Relaxed structures from a DFT study of an O vacancy near the interface of amorphous ZrO2 on amorphous SiO2

They can include metastable forms and reference structures, such as a clean host or a free molecule. Learned potentials proposed many of the starting structures, and made any amorphous part.

A reaction's end (HO149Si35Zr40, charge +1), relaxed in r2SCAN:
225
Lattice="11 0 0 0 11 0 0 0 24.5741" pbc="T T T"
O 7.06 3.716 0.083
Zr 8.06 7.371 0.092
Si 8.013 2.392 0.181
Zr 3.297 10.76 0.243
O 0.789 8.686 0.505
O 1.23 3.276 0.565
O 7.054 1.275 0.929
Zr 4.347 7.581 0.908
O 9.326 2.813 1.077
Zr 10.64 4.651 1.148
O 6.261 8.002 1.225
O 1.597 0.283 1.279
Zr 10.791 10.334 1.291
O 9.064 8.738 1.375
O 8.736 5.9 1.523
Zr 7.262 10.096 1.469
O 3.976 0.868 1.908
O 3.379 9.241 1.943
O 9.05 0.146 2.004
Zr 2.243 2.118 2.109
O 0.679 5.883 2.306
O 4.184 3.358 2.523
O 3.468 6.677 2.513
Zr 5.686 1.95 2.725
O 5.855 10.79 2.949
O 0.213 1.523 3.022
O 7.391 3.045 3.006
O 0.216 9.121 2.996
Zr 9.27 1.921 3.108
O 9.827 4.149 3.238
Zr 7.887 5.016 3.195
Zr 1.69 7.66 3.255
O 7.54 9.081 3.278
Zr 9.355 8.256 3.396
O 1.649 3.534 3.47
Zr 3.753 10.45 3.559
Zr 3.956 5.031 3.71
O 5.957 5.473 3.712
O 2.563 1 3.997
O 8.145 0.621 4.354
Zr 0.388 4.98 4.38
O 8.349 6.631 4.407
O 10.924 7.097 4.445
O 2.767 8.76 4.566
O 5.35 1.711 4.669
O 2.196 5.988 4.666
Zr 6.733 10.027 4.868
Zr 1.12 1.955 5.07
O 9.974 2.325 5.249
O 9.218 9.096 5.332
O 4.733 10.188 5.305
O 3.9 3.887 5.428
O 7.609 4.378 5.577
O 6.197 8.16 5.618
O 4.467 6.31 5.665
O 0.282 0.111 5.806
Zr 6.52 6.163 5.784
O 1.272 3.855 5.902
Zr 9.164 0.335 6.025
O 10.161 5.252 6.103
Zr 9.813 7.249 6.244
Zr 4.151 8.381 6.226
Zr 4.471 2.169 6.404
O 2.439 1.609 6.724
Zr 9.039 3.575 6.699
Zr 2.755 5.171 6.672
O 8.284 1.716 7.212
O 8.056 6.786 7.161
O 0.421 8.012 7.217
Zr 0.822 10.028 7.366
O 2.75 9.747 7.469
O 3.157 7.038 7.573
O 4.96 0.543 7.655
O 5.902 2.925 7.713
H 8.788 9.563 7.861
O 9.538 10.18 7.909
O 5.083 8.773 8.026
O 10.97 3.063 8.119
O 3.394 3.686 8.054
O 1.246 5.494 8.142
O 5.809 5.78 8.189
Zr 6.743 1.105 8.463
Zr 1.805 2.273 8.591
O 8.743 4.212 8.645
O 0.665 0.508 8.737
Zr 1.667 7.388 8.929
Zr 7.788 6.065 9.076
Zr 4.028 10.339 9.097
Zr 5.067 4.046 9.361
Zr 10.808 4.633 9.377
O 9.792 6.509 9.387
Zr 4.895 7.37 9.459
O 3.26 1.247 9.629
O 0.415 8.962 9.675
O 8.471 1.241 9.828
O 3.176 8.505 9.794
O 6.098 10.483 9.775
O 6.945 7.657 9.911
O 3.744 5.798 10.04
Zr 10.073 10.898 9.982
O 5.958 2.244 10.187
O 1.355 3.524 10.428
O 6.815 4.71 10.37
O 1.059 6.27 10.649
Zr 7.946 3.03 10.795
O 9.046 9.297 10.8
O 9.827 3.76 11.088
Zr 10.412 7.694 11.056
O 3.971 3.648 11.155
Zr 7.032 9.373 11.204
O 10.878 0.861 11.411
O 5.102 8.298 11.45
O 3.877 10.564 11.424
Zr 4.15 1.663 11.565
Zr 2.584 5.08 11.633
Zr 0.238 2.656 12.119
O 8.961 6.658 12.064
O 7.411 10.941 12.33
Si 4.175 9.283 12.367
O 2.353 1.915 12.536
O 7.834 2.495 12.659
O 0.362 7.9 12.748
O 5.429 1.556 13.039
Si 7.003 1.212 13.233
O 1.038 4.365 13.179
O 3.499 5.921 13.181
O 7.267 8.213 13.184
O 2.932 8.688 13.202
Si 8.399 7.056 13.507
O 5.246 9.742 13.536
Si 1.851 1.444 14.043
O 0.319 1.923 13.991
O 2 10.873 14.166
O 7.716 5.855 14.336
Si 0.069 7.631 14.31
Si 6.165 8.68 14.342
O 9.665 4.176 14.444
O 9.464 7.802 14.482
Si 0.255 4.595 14.637
Si 4.326 6.05 14.563
O 5.356 7.324 14.606
Si 2.32 9.365 14.56
O 7.389 0.933 14.773
O 5.072 4.62 14.782
O 0.452 6.175 14.852
O 2.803 2.19 15.087
O 0.972 8.687 15.117
Si 8.41 4.761 15.324
O 7.029 9.408 15.497
O 3.417 9.32 15.741
O 7.228 3.808 15.922
O 3.465 6.296 15.931
Si 7.649 10.877 15.949
O 0.715 3.908 16.019
Si 5.61 3.918 16.151
O 9.206 10.947 16.419
O 4.953 2.462 16.46
Si 3.401 2.017 16.58
O 9.139 5.454 16.585
O 0.308 1.459 17.049
O 3.089 0.526 17.087
Si 3.37 9.956 17.23
O 6.845 0.301 17.275
Si 0.902 2.97 17.32
O 5.079 4.838 17.395
Si 4.196 6.213 17.388
Si 9.999 0.684 17.64
O 2.506 2.942 17.567
O 5.295 7.375 17.643
O 4.776 9.862 17.93
Si 8.93 5.739 18.155
O 2.372 9.087 18.152
O 9.147 1.838 18.429
O 7.603 6.567 18.364
Si 6.177 10.394 18.412
O 3.082 6.483 18.533
O 0.165 3.498 18.669
O 10.188 6.585 18.686
Si 6.436 7.54 18.781
O 7.021 9.053 18.756
O 10.341 10.586 18.784
O 8.715 4.367 18.97
Si 2.596 7.886 19.229
Si 9.691 3.128 19.261
O 5.969 0.281 19.724
O 1.208 7.625 19.942
Si 10.667 7.247 20.069
O 5.91 7.126 20.262
Si 9.877 10.216 20.297
O 3.644 8.373 20.383
O 9.859 8.608 20.433
O 8.408 10.78 20.66
Si 7.007 0.533 20.914
O 9.678 2.884 20.876
O 7.201 2.12 21.02
O 10.475 6.165 21.272
Si 4.725 7.558 21.279
O 10.917 10.914 21.334
Si 8.368 2.876 21.835
O 3.952 6.279 21.904
O 7.822 4.347 22.214
O 6.308 0.003 22.264
O 5.399 8.509 22.435
Si 0.429 0.333 22.797
O 1.004 1.866 22.803
Si 10.686 6.585 22.823
O 1.069 7.489 22.778
O 5.206 4.213 22.877
O 2.599 4.105 22.967
Si 3.879 5.135 23.066
O 1.717 10.273 23.13
O 8.561 2.071 23.249
Si 6.119 9.736 23.214
Si 6.691 4.632 23.349
O 9.455 7.481 23.309
Si 1.987 2.798 23.715
Si 1.605 8.668 23.709
O 6.759 6.17 23.759
O 10.779 5.355 23.887
O 10.422 0.029 23.999
O 7.506 9.354 23.967
O 3.191 8.622 24.056
O 3.118 1.792 24.31
O 3.914 5.905 24.484
O 5.27 10.233 24.532

A reaction's end (HO149Si35Zr40, charge +1), relaxed in r2SCAN:
225
Lattice="11 0 0 0 11 0 0 0 24.5741" pbc="T T T"
O 7.126 3.804 0.099
Zr 8.065 7.449 0.078
Si 8.034 2.447 0.195
Zr 3.328 10.766 0.263
O 1.282 3.292 0.548
O 0.844 8.746 0.567
O 7.043 1.343 0.92
Zr 4.355 7.602 0.922
O 9.345 2.868 1.092
Zr 10.754 4.592 1.192
O 6.256 8.061 1.177
O 1.643 0.318 1.289
O 9.111 8.855 1.276
Zr 7.29 10.164 1.427
Zr 10.807 10.409 1.356
O 8.71 6.236 1.771
O 4.03 0.889 1.924
O 9.034 0.23 1.975
O 3.451 9.301 1.962
Zr 2.291 2.131 2.112
O 0.679 5.938 2.317
O 4.183 3.384 2.53
O 3.444 6.72 2.522
Zr 5.699 1.974 2.756
O 0.205 1.514 2.989
O 7.393 3.065 3.023
O 0.153 9.102 3.004
O 5.912 10.79 2.973
Zr 9.254 1.936 3.145
O 9.819 4.193 3.229
Zr 9.329 8.07 3.209
O 7.601 9.035 3.177
Zr 7.859 5.05 3.259
Zr 1.663 7.693 3.284
O 1.602 3.564 3.425
Zr 3.83 10.489 3.588
Zr 3.933 5.075 3.695
O 5.925 5.481 3.726
O 2.578 1.017 3.976
O 8.149 0.617 4.349
Zr 0.354 5.018 4.413
O 8.311 6.613 4.495
O 10.893 7.114 4.457
O 2.798 8.806 4.569
O 5.268 1.72 4.68
O 2.169 6.028 4.675
Zr 6.865 9.911 4.829
Zr 1.114 1.975 5.029
O 9.978 2.334 5.245
O 9.091 9.067 5.288
O 3.839 3.9 5.385
O 4.842 10.158 5.35
O 0.303 0.113 5.646
O 7.574 4.337 5.584
O 6.182 8.088 5.614
O 4.433 6.272 5.69
O 1.245 3.872 5.885
Zr 6.5 6.118 5.871
Zr 9.172 0.291 6.067
O 10.117 5.279 6.113
Zr 9.736 7.336 6.233
Zr 4.136 8.328 6.228
Zr 4.417 2.284 6.404
O 2.438 1.616 6.699
Zr 9.048 3.572 6.686
Zr 2.721 5.177 6.685
H 5.001 10.826 6.704
O 8.236 1.709 7.176
O 8.038 6.747 7.199
O 0.421 8.052 7.182
Zr 0.856 10.085 7.219
O 2.807 9.706 7.416
O 4.951 0.44 7.492
O 3.16 7.015 7.616
O 5.848 2.845 7.775
O 9.816 10.358 7.829
O 3.396 3.702 8.023
O 5.069 8.761 8.034
O 0.003 2.985 8.125
O 1.205 5.501 8.114
O 5.808 5.74 8.183
Zr 6.791 1.087 8.495
Zr 1.828 2.214 8.632
O 8.758 4.169 8.643
O 1.004 0.367 8.795
Zr 1.596 7.393 8.899
Zr 7.795 6.036 9.106
Zr 3.934 10.279 9.124
Zr 5.06 4.009 9.416
Zr 10.818 4.591 9.368
O 9.793 6.465 9.406
Zr 4.869 7.336 9.448
O 3.48 1.296 9.56
O 0.378 8.908 9.738
O 8.444 1.183 9.78
O 3.126 8.479 9.795
O 6.025 10.482 9.758
Zr 10.122 10.743 9.823
O 6.907 7.612 9.921
O 3.776 5.749 10.073
O 5.996 2.227 10.24
O 1.387 3.497 10.406
O 6.827 4.666 10.368
O 1.061 6.237 10.63
Zr 7.986 2.98 10.772
O 9.033 9.258 10.793
O 9.853 3.752 11.078
Zr 10.389 7.636 11.086
O 10.872 0.908 11.191
O 3.973 3.615 11.198
Zr 7.019 9.361 11.159
O 5.071 8.306 11.426
O 3.797 10.546 11.429
Zr 4.202 1.63 11.571
Zr 2.567 5.053 11.648
Zr 0.245 2.585 12.079
O 8.925 6.611 12.076
O 7.378 10.905 12.31
Si 4.142 9.268 12.365
O 2.362 1.864 12.51
O 7.901 2.442 12.638
O 0.371 7.826 12.759
O 5.466 1.557 13.06
Si 7.038 1.188 13.223
O 1.018 4.331 13.171
O 3.474 5.895 13.195
O 7.246 8.198 13.162
O 2.923 8.642 13.214
Si 8.373 7.041 13.513
O 5.214 9.734 13.53
O 0.311 1.836 13.941
Si 1.857 1.4 14.015
O 2.03 10.834 14.174
Si 0.059 7.594 14.321
Si 6.145 8.669 14.319
O 7.695 5.857 14.37
O 9.639 4.163 14.453
O 9.453 7.79 14.47
Si 0.234 4.564 14.623
Si 4.313 6.036 14.568
O 5.336 7.314 14.588
Si 2.321 9.322 14.574
O 7.455 0.9 14.751
O 5.068 4.612 14.789
O 0.433 6.14 14.873
O 2.787 2.17 15.064
O 0.961 8.659 15.121
Si 8.398 4.756 15.344
O 7.018 9.382 15.476
O 3.411 9.272 15.764
O 7.22 3.796 15.937
O 3.465 6.286 15.944
Si 7.645 10.843 15.939
O 0.694 3.849 15.991
Si 5.601 3.907 16.157
O 4.938 2.452 16.448
O 9.184 10.885 16.467
Si 3.389 1.997 16.556
O 9.129 5.448 16.607
O 0.29 1.416 17.048
O 3.093 0.502 17.059
O 6.783 0.292 17.218
Si 3.357 9.934 17.241
Si 0.885 2.93 17.303
O 5.073 4.823 17.406
Si 4.209 6.21 17.394
O 2.489 2.91 17.549
O 5.328 7.359 17.625
Si 9.992 0.642 17.663
O 4.746 9.84 17.983
Si 8.935 5.717 18.182
O 2.343 9.084 18.167
O 7.631 6.572 18.419
Si 6.163 10.398 18.392
O 9.139 1.798 18.451
O 3.108 6.498 18.547
O 0.153 3.47 18.649
O 10.205 6.534 18.733
O 7.03 9.068 18.726
Si 6.451 7.552 18.778
O 10.36 10.563 18.817
O 8.704 4.333 18.973
Si 2.594 7.889 19.245
Si 9.689 3.1 19.261
O 6.002 0.315 19.688
O 1.219 7.599 19.973
Si 10.679 7.219 20.107
O 5.909 7.165 20.259
Si 9.888 10.194 20.327
O 3.634 8.392 20.399
O 9.87 8.584 20.46
O 8.416 10.762 20.675
Si 7.026 0.547 20.892
O 9.707 2.878 20.881
O 7.236 2.131 21.012
O 10.51 6.15 21.327
Si 4.728 7.585 21.283
O 10.918 10.897 21.372
Si 8.394 2.887 21.837
O 3.976 6.297 21.916
O 6.29 0.032 22.228
O 7.853 4.365 22.198
O 5.397 8.54 22.436
Si 0.457 0.337 22.82
O 1.054 1.865 22.797
O 5.25 4.239 22.886
Si 10.702 6.59 22.874
O 1.098 7.472 22.858
O 2.641 4.115 22.963
Si 3.917 5.152 23.074
O 1.741 10.274 23.143
Si 6.119 9.778 23.191
O 8.571 2.101 23.264
Si 6.736 4.673 23.339
O 9.483 7.518 23.316
Si 2.043 2.797 23.699
O 6.811 6.213 23.731
Si 1.624 8.684 23.755
O 7.518 9.402 23.926
O 10.467 0.071 24.042
O 10.738 5.37 23.964
O 3.22 8.637 24.079
O 3.168 1.809 24.321
O 3.948 5.912 24.499
O 5.301 10.301 24.515

A reaction's end (HO149Si35Zr40, charge +1), relaxed in r2SCAN:
225
Lattice="11 0 0 0 11 0 0 0 24.5741" pbc="T T T"
O 7.054 3.7 0.094
Zr 8.052 7.355 0.105
Si 8.018 2.382 0.192
Zr 3.294 10.767 0.232
O 0.776 8.711 0.534
O 1.222 3.282 0.567
O 7.056 1.256 0.92
Zr 4.335 7.585 0.894
O 9.32 2.801 1.105
Zr 10.627 4.641 1.17
O 6.25 8.004 1.208
O 1.61 0.285 1.294
Zr 10.79 10.365 1.338
O 9.053 8.736 1.384
Zr 7.257 10.086 1.444
O 8.729 5.884 1.537
O 3.983 0.876 1.897
O 3.384 9.249 1.935
O 9.02 0.128 2.065
Zr 2.241 2.13 2.104
O 0.642 5.899 2.329
O 4.17 3.369 2.52
O 3.457 6.687 2.503
Zr 5.671 1.958 2.72
O 5.863 10.781 2.942
O 0.193 1.506 3.005
O 7.39 3.019 3.02
O 0.203 9.126 3.015
Zr 9.257 1.899 3.158
Zr 7.885 4.999 3.215
O 9.82 4.133 3.275
Zr 1.686 7.667 3.265
O 7.501 9.028 3.262
Zr 9.352 8.244 3.406
O 1.613 3.534 3.468
Zr 3.733 10.458 3.545
Zr 3.959 5.049 3.709
O 5.957 5.473 3.703
O 2.564 1.023 3.982
O 8.143 0.573 4.444
Zr 0.369 5.013 4.404
O 8.351 6.627 4.408
O 10.918 7.125 4.486
O 2.756 8.778 4.563
O 5.341 1.713 4.658
O 2.196 6.003 4.657
Zr 6.748 10.018 4.805
Zr 1.145 1.995 5.069
O 4.761 10.163 5.245
O 9.983 2.295 5.282
O 9.187 9.11 5.327
O 3.89 3.89 5.407
O 7.61 4.371 5.56
O 6.216 8.16 5.588
O 0.322 0.131 5.748
O 4.478 6.312 5.665
Zr 6.534 6.172 5.789
O 1.262 3.886 5.902
Zr 9.254 0.302 6.114
O 10.145 5.282 6.13
Zr 4.165 8.39 6.231
Zr 9.816 7.297 6.303
Zr 4.486 2.192 6.414
O 2.464 1.634 6.712
Zr 9.031 3.578 6.7
Zr 2.77 5.183 6.677
H 7.42 10.527 6.673
O 8.257 1.718 7.192
O 8.05 6.768 7.166
O 0.472 8.039 7.214
Zr 0.88 10.074 7.329
O 2.84 9.758 7.403
O 5.036 0.529 7.583
O 3.181 7.041 7.583
O 5.903 2.948 7.73
O 9.795 10.348 7.852
O 3.417 3.715 8.042
O 5.123 8.774 8.013
O 0.002 3.012 8.132
O 1.255 5.5 8.125
O 5.817 5.784 8.208
Zr 6.738 1.145 8.515
Zr 1.85 2.266 8.631
O 8.764 4.2 8.64
O 0.965 0.432 8.821
Zr 1.674 7.389 8.934
Zr 7.8 6.069 9.094
Zr 4.033 10.36 9.056
Zr 5.08 4.064 9.379
Zr 10.834 4.624 9.358
O 9.812 6.506 9.355
Zr 4.9 7.386 9.455
O 3.44 1.329 9.598
O 0.424 8.933 9.698
O 8.482 1.229 9.804
O 3.184 8.54 9.763
O 6.096 10.502 9.763
O 6.947 7.656 9.917
Zr 10.109 10.832 9.857
O 3.75 5.815 10.054
O 6.02 2.259 10.185
O 1.395 3.526 10.417
O 6.848 4.705 10.374
O 1.064 6.254 10.635
Zr 8.004 3.023 10.783
O 9.068 9.305 10.799
Zr 10.411 7.679 11.05
O 9.865 3.794 11.078
O 4.006 3.665 11.181
Zr 7.054 9.383 11.182
O 10.889 0.92 11.263
O 5.105 8.328 11.436
O 3.865 10.586 11.419
Zr 4.179 1.672 11.577
Zr 2.59 5.08 11.645
O 8.931 6.654 12.03
Zr 0.249 2.632 12.093
O 7.406 10.93 12.332
Si 4.173 9.304 12.356
O 2.368 1.91 12.526
O 7.909 2.472 12.646
O 0.376 7.837 12.736
O 5.478 1.59 13.038
Si 7.045 1.217 13.231
O 1.045 4.359 13.183
O 3.497 5.93 13.19
O 7.258 8.217 13.167
O 2.93 8.69 13.182
Si 8.384 7.049 13.481
O 5.232 9.753 13.542
Si 1.857 1.438 14.03
O 0.318 1.889 13.961
O 2.023 10.87 14.161
O 7.707 5.848 14.315
Si 0.067 7.607 14.3
Si 6.162 8.689 14.33
O 9.664 4.178 14.447
O 9.46 7.785 14.45
Si 2.317 9.355 14.544
Si 0.257 4.586 14.635
Si 4.33 6.057 14.568
O 5.359 7.331 14.607
O 7.428 0.935 14.77
O 5.072 4.625 14.784
O 0.454 6.164 14.874
O 2.796 2.195 15.078
O 0.958 8.689 15.088
Si 8.406 4.769 15.317
O 7.035 9.409 15.484
O 3.4 9.295 15.738
O 7.228 3.811 15.92
O 3.473 6.299 15.94
Si 7.66 10.871 15.945
O 0.704 3.884 16.016
Si 5.61 3.916 16.149
O 4.951 2.459 16.45
O 9.212 10.921 16.435
Si 3.399 2.012 16.568
O 9.119 5.482 16.577
O 3.092 0.517 17.066
O 0.309 1.439 17.056
Si 3.365 9.946 17.218
O 6.844 0.301 17.263
Si 0.9 2.953 17.32
O 5.08 4.83 17.4
Si 4.206 6.21 17.395
O 2.505 2.929 17.564
O 5.316 7.362 17.648
Si 10.003 0.665 17.651
O 4.779 9.851 17.906
Si 8.938 5.737 18.155
O 2.371 9.09 18.159
O 9.146 1.819 18.436
O 7.631 6.581 18.41
Si 6.171 10.396 18.399
O 3.093 6.489 18.54
O 0.165 3.48 18.671
O 10.212 6.557 18.694
Si 6.446 7.544 18.793
O 7.017 9.061 18.759
O 10.35 10.577 18.805
O 8.714 4.352 18.946
Si 2.598 7.889 19.235
Si 9.687 3.117 19.257
O 5.957 0.29 19.706
O 1.213 7.623 19.955
Si 10.674 7.233 20.077
O 5.912 7.131 20.272
Si 9.864 10.2 20.308
O 3.645 8.377 20.39
O 9.855 8.59 20.436
O 8.389 10.759 20.651
Si 6.992 0.522 20.903
O 9.666 2.886 20.875
O 7.195 2.105 21.034
O 10.483 6.155 21.285
Si 4.719 7.55 21.282
O 10.876 10.903 21.37
Si 8.361 2.87 21.84
O 3.945 6.265 21.893
O 7.804 4.337 22.22
O 6.286 10.978 22.245
O 5.386 8.484 22.457
Si 0.398 0.339 22.824
O 0.975 1.871 22.811
Si 10.673 6.578 22.838
O 1.047 7.494 22.808
O 5.19 4.203 22.894
O 2.58 4.105 22.96
Si 3.865 5.13 23.062
O 1.69 10.283 23.147
Si 6.112 9.723 23.21
O 8.572 2.074 23.258
O 9.432 7.47 23.309
Si 6.678 4.617 23.362
Si 1.968 2.802 23.712
Si 1.579 8.68 23.731
O 6.748 6.153 23.779
O 10.762 5.353 23.911
O 10.407 0.048 24.045
O 7.504 9.348 23.959
O 3.171 8.633 24.057
O 3.103 1.797 24.302
O 3.89 5.909 24.476
O 5.267 10.23 24.527

A reaction's end (HO149Si35Zr40, charge +1), relaxed in r2SCAN:
225
Lattice="11 0 0 0 11 0 0 0 24.5741" pbc="T T T"
O 7.258 3.842 0.144
Zr 8.053 7.464 0.052
Si 8.167 2.482 0.23
Zr 3.357 10.791 0.249
O 1.496 3.114 0.444
O 0.962 8.698 0.537
Zr 4.379 7.578 0.914
O 7.188 1.361 0.96
O 9.504 2.886 1.106
O 6.254 8.108 1.177
O 9.155 8.894 1.196
Zr 10.848 10.335 1.195
O 1.624 0.404 1.279
Zr 0.103 4.473 1.27
Zr 7.362 10.199 1.421
O 8.553 6.37 1.815
O 4.014 0.919 1.927
O 9.226 0.279 1.99
O 3.392 9.254 1.989
Zr 2.315 2.182 2.228
O 0.429 6.233 2.307
O 3.439 6.699 2.493
O 4.232 3.325 2.626
Zr 5.765 1.939 2.839
O 1.663 4.086 2.838
O 0.163 9.157 2.942
O 5.9 10.78 2.932
O 7.458 3.07 3.011
Zr 9.387 8.005 3.103
O 7.718 9.094 3.142
O 0.363 1.841 3.181
Zr 9.29 1.971 3.156
O 9.836 4.226 3.238
Zr 7.857 5.079 3.237
Zr 1.687 7.783 3.191
Zr 3.791 10.474 3.58
Zr 3.888 5.066 3.691
O 5.921 5.458 3.741
O 2.65 1.13 4.106
O 8.102 0.657 4.29
Zr 0.344 5.151 4.324
O 8.335 6.626 4.483
O 10.901 7.227 4.513
O 2.745 8.841 4.577
O 2.164 6.066 4.657
O 5.436 1.764 4.785
Zr 6.821 9.875 4.79
Zr 1.024 1.823 5.194
O 9.906 2.213 5.341
O 9.015 9.105 5.342
O 4.805 10.148 5.274
O 3.802 3.864 5.402
O 1.218 3.815 5.625
O 7.614 4.336 5.593
O 6.155 8.065 5.61
O 4.398 6.267 5.678
O 0.253 10.962 5.691
Zr 6.455 6.09 5.848
Zr 9.106 0.178 6.013
O 10.142 5.306 6.088
H 7.264 1.931 6.185
Zr 9.68 7.378 6.205
Zr 4.117 8.379 6.213
Zr 4.341 2.161 6.429
Zr 2.693 5.169 6.644
Zr 9.154 3.659 6.669
O 2.34 1.561 6.812
O 7.869 1.747 6.935
O 8.001 6.715 7.181
O 0.326 8.055 7.228
O 2.707 9.687 7.449
Zr 0.754 10.063 7.379
O 4.883 0.482 7.613
O 3.121 7.005 7.584
O 5.728 2.902 7.766
O 9.67 10.485 7.867
O 3.284 3.699 8.042
O 5.024 8.762 8.031
O 10.971 3.042 8.063
O 1.157 5.5 8.077
O 5.745 5.752 8.186
Zr 6.551 1.087 8.57
O 8.731 4.17 8.62
Zr 1.77 2.233 8.717
O 0.866 0.42 8.899
Zr 1.578 7.387 8.875
Zr 7.737 6.042 9.085
Zr 3.894 10.305 9.084
Zr 4.977 4.034 9.398
Zr 10.779 4.634 9.379
O 9.731 6.471 9.43
Zr 4.822 7.349 9.444
O 3.369 1.303 9.638
O 8.386 1.266 9.659
O 0.324 8.942 9.685
O 3.09 8.472 9.792
O 5.957 10.469 9.815
O 6.869 7.621 9.916
Zr 9.989 10.811 9.873
O 3.714 5.756 10.063
O 5.922 2.233 10.235
O 6.775 4.666 10.342
O 1.305 3.511 10.438
O 1.015 6.247 10.612
Zr 7.952 3.009 10.729
O 8.977 9.256 10.797
O 9.795 3.804 11.079
Zr 10.366 7.669 11.075
O 3.909 3.624 11.211
Zr 6.96 9.333 11.203
O 10.679 0.961 11.281
O 5.023 8.276 11.443
O 3.747 10.54 11.446
Zr 4.114 1.63 11.606
Zr 2.53 5.069 11.658
Zr 0.152 2.629 12.136
O 8.932 6.63 12.098
O 7.391 10.934 12.258
Si 4.108 9.264 12.369
O 2.273 1.861 12.524
O 7.865 2.469 12.6
O 0.354 7.861 12.756
O 5.442 1.548 13.039
Si 7.022 1.202 13.182
O 0.998 4.349 13.186
O 3.445 5.907 13.202
O 7.237 8.2 13.172
O 2.914 8.65 13.258
Si 8.376 7.057 13.532
O 5.225 9.739 13.496
Si 1.796 1.403 14.041
O 0.256 1.859 13.99
O 1.978 10.838 14.198
Si 0.051 7.618 14.321
Si 6.129 8.677 14.321
O 9.628 4.174 14.445
O 7.697 5.882 14.4
O 9.447 7.822 14.485
Si 0.22 4.584 14.639
Si 4.293 6.048 14.57
O 5.314 7.327 14.582
Si 2.309 9.337 14.611
O 7.444 0.907 14.708
O 5.056 4.627 14.782
O 0.415 6.16 14.874
O 2.761 2.16 15.07
O 0.956 8.658 15.148
Si 8.394 4.761 15.355
O 7.001 9.398 15.468
O 3.41 9.3 15.792
O 7.21 3.797 15.927
Si 7.631 10.867 15.909
O 0.68 3.858 15.998
O 3.461 6.298 15.954
Si 5.593 3.917 16.148
O 4.922 2.466 16.435
O 9.168 10.913 16.432
Si 3.378 2.004 16.56
O 9.143 5.417 16.626
O 3.102 0.515 17.092
O 0.288 1.407 17.057
O 6.761 0.321 17.18
Si 0.873 2.928 17.303
Si 3.368 9.948 17.28
O 5.082 4.835 17.402
Si 4.226 6.226 17.396
O 2.477 2.92 17.548
O 5.353 7.373 17.602
Si 9.988 0.615 17.654
O 4.757 9.856 18.027
Si 8.937 5.679 18.204
O 2.362 9.09 18.207
O 7.654 6.575 18.409
Si 6.191 10.42 18.376
O 9.155 1.754 18.487
O 0.137 3.473 18.64
O 3.142 6.509 18.563
Si 6.485 7.577 18.747
O 7.075 9.088 18.663
O 10.217 6.45 18.794
O 10.322 10.47 18.753
O 8.671 4.287 18.973
Si 9.689 3.079 19.271
Si 2.61 7.884 19.276
O 6.081 0.335 19.675
O 1.227 7.573 19.979
O 5.949 7.22 20.235
Si 10.702 7.151 20.157
Si 9.909 10.123 20.288
O 3.636 8.371 20.448
O 9.871 8.515 20.48
O 8.465 10.725 20.699
Si 7.087 0.54 20.899
O 9.761 2.885 20.89
O 7.313 2.119 21.041
Si 4.777 7.582 21.29
O 0.011 10.829 21.252
O 10.585 6.082 21.384
Si 8.462 2.889 21.863
O 4.092 6.249 21.905
O 6.318 0.037 22.218
O 7.915 4.367 22.219
O 5.442 8.545 22.438
Si 0.526 0.275 22.706
O 1.114 1.801 22.681
O 1.199 7.413 22.845
O 2.746 4.04 22.883
O 5.329 4.183 22.946
Si 10.847 6.466 22.943
Si 3.991 5.103 23.064
O 1.791 10.215 23.088
Si 6.136 9.798 23.197
O 8.663 2.121 23.292
Si 6.806 4.665 23.37
O 9.594 7.316 23.449
Si 2.184 2.669 23.56
O 6.805 6.219 23.718
Si 1.727 8.642 23.71
O 7.55 9.416 23.91
O 10.495 10.996 23.895
O 3.337 1.611 23.975
O 0.027 5.259 24.027
O 3.314 8.634 24.056
O 3.96 5.881 24.483
O 5.342 10.337 24.526
